Computed properties of Mo2ZrN (Cmmm)

Mo2ZrN was modelled from Hf2ZrN (Cmmm; itself a constructed crystal) by replacing Hf by Mo.

Method
Structure relaxed by r2SCAN in our DFT code. Relaxed separately: the hybrid HSE06 (our DFT code), PBEsol (our DFT code) and the machine-learned potential MACE-MPA-0.

Computing times, on virtual CPUs of a shared Intel Xeon server
Method | k-points | One run
r2SCAN (our DFT code) | 8×8×11 | 59 s on 1 CPU
PBEsol (our DFT code) | 8×8×11 | 57 s on 1 CPU
LAK (VASP) | 8×8×11 | not given
rMS-RPBEl (VASP) | 8×8×11 | not given
HSE06 (our DFT code) | 7×7×9 | 3.9 min on 2 CPUs
HISS (our DFT code) | 7×7×9 | 3.2 min on 2 CPUs
MACE-MPA-0 | n/a | under 1 s on 1 CPU
PBEsol+DMFT (w2dynamics) | 14×12×12 | not given
One run is the wall time to compute the 4-atom cell from scratch, at fixed geometry with those k-points, plus any analysis of its bands, orbitals and charges, which differs between methods. DMFT's k-points and times are for primitive cells, which can have fewer atoms, and one run covers its bands and all the iterations of its loop.

The Fermi velocity is from interpolated bands, which at times puts it 10 to 20% too low. HSE06 tends to make a metal's bands too wide and its moments too large, so a GGA is often nearer to measurement. The density of states is a broadened average over interpolated bands, and can be 20% or more from the value at the Fermi level itself.

Structure
The crystal is orthorhombic, Cmmm (No. 65), with a = 4.547 Å, b = 8.315 Å, c = 3.116 Å. Its sites are N 2d (0, 0, 1/2); Zr 2c (0, 1/2, 1/2); Mo 4i (0, 0.171, 0).

Stability
At 0 K, r2SCAN finds no imaginary vibration at the zone centre, though PBEsol finds it unstable against strain.

Properties
Formation energy (eV/atom): r2SCAN gives −0.478, HSE06 gives −0.414, PBEsol gives −0.517, MACE-MPA-0 gives −0.464
Volume per atom (Å³): r2SCAN gives 14.73, HSE06 gives 14.50, PBEsol gives 14.38, MACE-MPA-0 gives 14.61
Density of states at E_F (states/eV per atom): r2SCAN gives 0.79, HSE06 gives 0.59, PBEsol gives 0.84
Highest phonon at Γ (cm⁻¹): r2SCAN gives 551, HSE06 gives 578, PBEsol gives 583, MACE-MPA-0 gives 366
Mean Fermi velocity (10⁵ m/s): r2SCAN gives 3.4, HSE06 gives 4.0, PBEsol gives 3.3

It has no band gap in r2SCAN, and the states at the Fermi level are mainly Mo d and Zr d. It has none in HSE06 or HISS either. Dynamical mean-field theory (PBEsol+DMFT in w2dynamics; U = 3.7 eV and J = 0.53 eV on Mo d; a static U of 6 eV on N p) describes the paramagnet at 600 K. Such results depend on U and J, and some true Mott insulators stay metals. The paramagnet is a Fermi liquid. It has a mass enhancement of 1.1 and no large unscreened d moment.